Relaxed structures from a DFT study of the gas-phase protolysis BCl3 + NH3 → BCl2NH2 + HCl

They can include metastable forms and fragments. Learned potentials proposed many of the starting structures.

A free molecule (1 B, 2 Cl, 2 H and 1 N atoms, singlet), relaxed in ωB97X-D3(BJ):
6
pbc="F F F"
N -0.398 0.557 -0.437
H -1.299 0.373 -0.847
H -0.024 1.476 -0.604
B 0.282 -0.394 0.309
Cl -0.42 -1.991 0.572
Cl 1.858 -0.02 1.007

The reactants' complex (1 B, 3 Cl, 3 H and 1 N atoms, singlet), relaxed in ωB97X-D3(BJ):
8
pbc="F F F"
Cl 0.311 -0.728 2.004
B 0.471 -0.567 0.191
Cl -0.142 -2.023 -0.726
Cl 2.126 -0.012 -0.347
N -0.532 0.64 -0.216
H -0.252 1.496 0.262
H -0.497 0.792 -1.223
H -1.485 0.402 0.055
